Relaxed structures from a DFT study of CH3CH2CH2C adsorbed on Si/Ti-terminated C54-TiSi2(131) (axes a < b < c)

They can include metastable forms and reference structures, such as a clean host or a free molecule. Learned potentials proposed many of the starting structures, and made any amorphous part.

A slab (C4H7Si48Ti24), relaxed in rev-vdW-DF2 with the first 36 atoms held:
83
Lattice="11.2998 0 0 -0.3276 9.7828 0 0 0 25" pbc="T T F"
Ti 2.534 0.134 6.02
Si -0.004 1.211 6
Si 8.731 2.317 6.04
Ti 6.192 3.394 6.02
Si 3.653 4.472 6
Si 1.088 5.578 6.04
Ti 9.849 6.655 6.02
Si 7.311 7.733 6
Si 4.746 8.839 6.04
Si 6.667 0.95 6.575
Si 4.103 2.057 6.615
Ti 1.564 3.134 6.596
Si 10.325 4.211 6.575
Si 7.76 5.317 6.615
Ti 5.221 6.395 6.596
Si 2.682 7.472 6.575
Si 0.117 8.578 6.615
Ti 8.879 9.656 6.596
Si 4.083 0.167 8.302
Si 1.518 1.274 8.342
Ti 10.279 2.351 8.322
Si 7.74 3.428 8.302
Si 5.175 4.535 8.342
Ti 2.636 5.612 8.322
Si 0.098 6.689 8.302
Si 8.832 7.796 8.342
Ti 6.294 8.873 8.322
Si 8.189 1.013 8.918
Ti 5.651 2.09 8.898
Si 3.112 3.168 8.878
Si 0.547 4.274 8.918
Ti 9.308 5.351 8.898
Si 6.769 6.428 8.878
Si 4.204 7.535 8.918
Ti 1.666 8.612 8.898
Si 10.427 9.69 8.878
Si 0.5 2.379 10.591
Si 4.171 5.649 10.635
Si 7.84 8.917 10.61
Si 5.598 0.264 10.68
Ti 3.042 1.316 10.67
Si 9.234 3.523 10.676
Ti 6.692 4.596 10.685
Si 1.622 6.778 10.69
Ti 10.378 7.846 10.68
Ti 9.719 1.051 11.231
Si 7.21 2.161 11.189
Ti 2.076 4.295 11.216
Si 10.883 5.396 11.168
Ti 5.754 7.585 11.197
Si 3.246 8.65 11.185
Si 4.599 3.258 11.285
Si 8.285 6.525 11.262
Si 0.62 9.778 11.312
Ti 7.149 0.284 12.868
Si 4.675 1.296 12.923
Si 1.899 2.343 12.937
Ti 10.777 3.523 12.871
Si 8.337 4.554 12.941
Si 5.86 5.795 12.917
Ti 3.224 6.74 12.921
Si 9.323 8.969 12.948
Si 0.732 7.781 12.959
Ti 9.877 6.518 13.425
Si 8.708 2.152 13.501
Ti 6.172 3.313 13.499
Si 3.211 4.209 13.547
Si 4.774 8.663 13.487
Ti 2.251 9.742 13.46
Si 11.209 1.051 13.575
Si 1.038 5.402 13.574
Si 7.311 7.656 13.551
C 4.693 5.101 14.19
H 5.524 2.501 15.346
H 6.87 3.745 15.648
C 4.829 5.454 15.677
H 5.731 6.079 15.815
H 3.974 6.074 16.002
C 5.977 3.226 16.072
H 3.952 3.714 16.634
C 4.931 4.221 16.58
H 6.373 2.563 16.855
H 5.181 4.541 17.605

A slab (C4H7Si48Ti24), relaxed in rev-vdW-DF2 with the first 36 atoms held:
83
Lattice="11.2998 0 0 -0.3276 9.7828 0 0 0 25" pbc="T T F"
Ti 2.534 0.134 6.02
Si -0.004 1.211 6
Si 8.731 2.317 6.04
Ti 6.192 3.394 6.02
Si 3.653 4.472 6
Si 1.088 5.578 6.04
Ti 9.849 6.655 6.02
Si 7.311 7.733 6
Si 4.746 8.839 6.04
Si 6.667 0.95 6.575
Si 4.103 2.057 6.615
Ti 1.564 3.134 6.596
Si 10.325 4.211 6.575
Si 7.76 5.317 6.615
Ti 5.221 6.395 6.596
Si 2.682 7.472 6.575
Si 0.117 8.578 6.615
Ti 8.879 9.656 6.596
Si 4.083 0.167 8.302
Si 1.518 1.274 8.342
Ti 10.279 2.351 8.322
Si 7.74 3.428 8.302
Si 5.175 4.535 8.342
Ti 2.636 5.612 8.322
Si 0.098 6.689 8.302
Si 8.832 7.796 8.342
Ti 6.294 8.873 8.322
Si 8.189 1.013 8.918
Ti 5.651 2.09 8.898
Si 3.112 3.168 8.878
Si 0.547 4.274 8.918
Ti 9.308 5.351 8.898
Si 6.769 6.428 8.878
Si 4.204 7.535 8.918
Ti 1.666 8.612 8.898
Si 10.427 9.69 8.878
Si 0.499 2.377 10.591
Si 4.177 5.655 10.631
Si 7.836 8.919 10.615
Si 5.597 0.262 10.681
Ti 3.039 1.316 10.677
Si 9.233 3.524 10.677
Ti 6.691 4.607 10.699
Si 1.623 6.778 10.689
Ti 10.38 7.846 10.676
Ti 9.718 1.05 11.228
Si 7.203 2.164 11.186
Ti 2.077 4.295 11.204
Si 10.887 5.398 11.17
Ti 5.756 7.584 11.205
Si 3.247 8.648 11.193
Si 4.602 3.263 11.277
Si 8.291 6.529 11.258
Si 0.619 9.777 11.316
Ti 7.141 0.292 12.873
Si 4.673 1.293 12.938
Si 1.861 2.353 12.945
Ti 10.771 3.528 12.871
Si 8.339 4.561 12.927
Ti 3.229 6.714 12.929
Si 9.326 8.964 12.942
Si 5.904 5.834 12.977
Si 0.737 7.775 12.958
Si 3.38 4.12 13.412
Ti 9.89 6.517 13.429
Si 8.709 2.15 13.488
Ti 6.157 3.32 13.498
Si 4.755 8.667 13.484
Ti 2.24 9.749 13.465
Si 11.194 1.051 13.586
Si 1.067 5.38 13.555
Si 7.323 7.689 13.592
C 4.696 5.135 14.201
H 7.193 3.709 15.255
C 4.658 5.419 15.709
H 5.602 2.947 15.827
H 4.441 6.488 15.885
C 6.432 3.641 16.08
H 3.81 4.861 16.148
H 6.733 5.771 16.233
C 5.938 5.038 16.457
H 7.009 3.146 16.874
H 5.749 5.094 17.541

A slab (C4H7Si48Ti24), relaxed in rev-vdW-DF2 with the first 36 atoms held:
83
Lattice="11.2998 0 0 -0.3276 9.7828 0 0 0 25" pbc="T T F"
Ti 2.534 0.134 6.02
Si -0.004 1.211 6
Si 8.731 2.317 6.04
Ti 6.192 3.394 6.02
Si 3.653 4.472 6
Si 1.088 5.578 6.04
Ti 9.849 6.655 6.02
Si 7.311 7.733 6
Si 4.746 8.839 6.04
Si 6.667 0.95 6.575
Si 4.103 2.057 6.615
Ti 1.564 3.134 6.596
Si 10.325 4.211 6.575
Si 7.76 5.317 6.615
Ti 5.221 6.395 6.596
Si 2.682 7.472 6.575
Si 0.117 8.578 6.615
Ti 8.879 9.656 6.596
Si 4.083 0.167 8.302
Si 1.518 1.274 8.342
Ti 10.279 2.351 8.322
Si 7.74 3.428 8.302
Si 5.175 4.535 8.342
Ti 2.636 5.612 8.322
Si 0.098 6.689 8.302
Si 8.832 7.796 8.342
Ti 6.294 8.873 8.322
Si 8.189 1.013 8.918
Ti 5.651 2.09 8.898
Si 3.112 3.168 8.878
Si 0.547 4.274 8.918
Ti 9.308 5.351 8.898
Si 6.769 6.428 8.878
Si 4.204 7.535 8.918
Ti 1.666 8.612 8.898
Si 10.427 9.69 8.878
Si 0.5 2.378 10.591
Si 4.172 5.647 10.642
Si 7.839 8.921 10.612
Si 5.597 0.266 10.686
Ti 3.042 1.313 10.67
Si 9.237 3.522 10.673
Ti 6.697 4.592 10.677
Si 1.623 6.779 10.69
Ti 10.378 7.847 10.681
Ti 9.719 1.053 11.237
Si 7.215 2.158 11.189
Ti 2.075 4.296 11.215
Si 10.884 5.398 11.167
Ti 5.753 7.588 11.193
Si 3.245 8.649 11.188
Si 4.605 3.248 11.265
Si 8.283 6.529 11.256
Si 0.618 9.78 11.315
Ti 7.147 0.289 12.877
Si 4.676 1.297 12.942
Si 1.902 2.342 12.93
Ti 10.776 3.522 12.869
Si 8.34 4.552 12.916
Si 5.858 5.803 12.896
Ti 3.223 6.741 12.932
Si 0.729 7.784 12.96
Si 9.321 8.971 12.95
Ti 9.871 6.52 13.422
Si 8.705 2.159 13.52
Ti 6.168 3.32 13.48
Si 4.776 8.659 13.49
Ti 2.25 9.744 13.463
Si 11.212 1.054 13.577
Si 3.178 4.221 13.554
Si 1.024 5.41 13.576
Si 7.309 7.654 13.551
C 4.7 5.069 14.15
H 6.929 4.061 15.36
C 5.045 5.109 15.641
H 5.489 2.979 15.677
H 5.543 6.06 15.905
C 5.984 3.942 15.965
H 4.134 5.037 16.263
C 6.427 3.836 17.42
H 7.105 2.984 17.572
H 6.952 4.752 17.728
H 5.555 3.706 18.078

A slab (C4H7Si48Ti24), relaxed in rev-vdW-DF2 with the first 36 atoms held:
83
Lattice="11.2998 0 0 -0.3276 9.7828 0 0 0 25" pbc="T T F"
Ti 2.534 0.134 6.02
Si -0.004 1.211 6
Si 8.731 2.317 6.04
Ti 6.192 3.394 6.02
Si 3.653 4.472 6
Si 1.088 5.578 6.04
Ti 9.849 6.655 6.02
Si 7.311 7.733 6
Si 4.746 8.839 6.04
Si 6.667 0.95 6.575
Si 4.103 2.057 6.615
Ti 1.564 3.134 6.596
Si 10.325 4.211 6.575
Si 7.76 5.317 6.615
Ti 5.221 6.395 6.596
Si 2.682 7.472 6.575
Si 0.117 8.578 6.615
Ti 8.879 9.656 6.596
Si 4.083 0.167 8.302
Si 1.518 1.274 8.342
Ti 10.279 2.351 8.322
Si 7.74 3.428 8.302
Si 5.175 4.535 8.342
Ti 2.636 5.612 8.322
Si 0.098 6.689 8.302
Si 8.832 7.796 8.342
Ti 6.294 8.873 8.322
Si 8.189 1.013 8.918
Ti 5.651 2.09 8.898
Si 3.112 3.168 8.878
Si 0.547 4.274 8.918
Ti 9.308 5.351 8.898
Si 6.769 6.428 8.878
Si 4.204 7.535 8.918
Ti 1.666 8.612 8.898
Si 10.427 9.69 8.878
Si 0.507 2.385 10.629
Si 4.175 5.651 10.611
Si 7.83 8.901 10.613
Si 5.603 0.257 10.666
Ti 3.045 1.332 10.677
Si 9.255 3.515 10.678
Ti 6.7 4.585 10.674
Si 1.617 6.773 10.666
Ti 10.356 7.846 10.666
Ti 9.721 1.036 11.21
Si 7.223 2.15 11.177
Ti 2.079 4.292 11.216
Si 10.882 5.405 11.181
Ti 5.738 7.572 11.241
Si 3.24 8.675 11.208
Si 0.947 -0.001 11.278
Si 4.598 3.269 11.284
Si 8.261 6.521 11.285
Si 0.646 7.799 12.832
Ti 7.161 0.281 12.865
Si 4.669 1.286 12.883
Ti 10.788 3.537 12.882
Si 8.334 4.536 12.902
Si 5.663 5.689 12.932
Si 1.969 2.446 12.969
Ti 3.156 6.838 12.975
Si 9.31 8.986 12.993
Ti 9.866 6.51 13.449
Si 11.23 1.064 13.502
Si 8.748 2.104 13.529
Ti 6.205 3.254 13.453
Si 3.605 4.286 13.509
Si 1.095 5.366 13.525
Si 7.333 7.562 13.49
Ti 2.244 9.689 13.548
Si 4.887 8.705 13.592
C 3.44 8.145 14.557
H 3.097 1.007 15.298
H 1.347 9.747 15.834
C 3.288 7.958 16.056
C 2.608 0.474 16.155
H 2.34 7.421 16.251
H 4.091 7.311 16.452
H 2.289 1.308 16.799
C 3.254 9.287 16.82
H 4.262 9.738 16.838
H 2.96 9.11 17.867

A slab (C4H7Si48Ti24), relaxed in rev-vdW-DF2 with the first 36 atoms held:
83
Lattice="11.2998 0 0 -0.3276 9.7828 0 0 0 25" pbc="T T F"
Ti 2.534 0.134 6.02
Si -0.004 1.211 6
Si 8.731 2.317 6.04
Ti 6.192 3.394 6.02
Si 3.653 4.472 6
Si 1.088 5.578 6.04
Ti 9.849 6.655 6.02
Si 7.311 7.733 6
Si 4.746 8.839 6.04
Si 6.667 0.95 6.575
Si 4.103 2.057 6.615
Ti 1.564 3.134 6.596
Si 10.325 4.211 6.575
Si 7.76 5.317 6.615
Ti 5.221 6.395 6.596
Si 2.682 7.472 6.575
Si 0.117 8.578 6.615
Ti 8.879 9.656 6.596
Si 4.083 0.167 8.302
Si 1.518 1.274 8.342
Ti 10.279 2.351 8.322
Si 7.74 3.428 8.302
Si 5.175 4.535 8.342
Ti 2.636 5.612 8.322
Si 0.098 6.689 8.302
Si 8.832 7.796 8.342
Ti 6.294 8.873 8.322
Si 8.189 1.013 8.918
Ti 5.651 2.09 8.898
Si 3.112 3.168 8.878
Si 0.547 4.274 8.918
Ti 9.308 5.351 8.898
Si 6.769 6.428 8.878
Si 4.204 7.535 8.918
Ti 1.666 8.612 8.898
Si 10.427 9.69 8.878
Si 0.511 2.385 10.639
Si 4.182 5.658 10.608
Si 7.814 8.901 10.596
Si 5.576 0.26 10.672
Ti 3.039 1.327 10.671
Si 9.264 3.516 10.691
Ti 6.719 4.585 10.682
Si 1.611 6.785 10.679
Ti 10.357 7.837 10.667
Ti 9.717 1.035 11.226
Si 7.225 2.134 11.166
Ti 2.094 4.326 11.197
Si 10.887 5.388 11.185
Ti 5.731 7.574 11.242
Si 3.226 8.681 11.198
Si 4.621 3.266 11.253
Si 8.261 6.52 11.312
Si 0.619 9.775 11.274
Ti 7.114 0.256 12.871
Si 4.678 1.282 12.899
Si 2.18 2.52 12.883
Ti 10.86 3.482 12.926
Ti 3.164 6.798 12.867
Si 0.687 7.816 12.895
Si 9.235 8.867 12.944
Si 8.366 4.526 12.962
Si 5.662 5.71 12.955
Ti 6.205 3.255 13.418
Ti 2.513 0.05 13.53
Si 3.652 4.373 13.535
Si 1.119 5.399 13.496
Ti 9.894 6.479 13.459
Si 4.714 8.672 13.53
Si 10.792 0.979 13.604
Si 8.653 2.153 13.578
Si 7.237 7.57 13.567
C 1.038 1.809 14.17
H 1.173 8.939 15.268
H 3.339 1.072 15.403
C 1.395 2.026 15.646
H 1.792 3.046 15.789
C 2.456 1.009 16.099
C 1.612 9.359 16.212
H 0.5 1.939 16.288
H 2.393 8.659 16.536
H 0.766 9.309 16.915
H 2.898 1.31 17.064
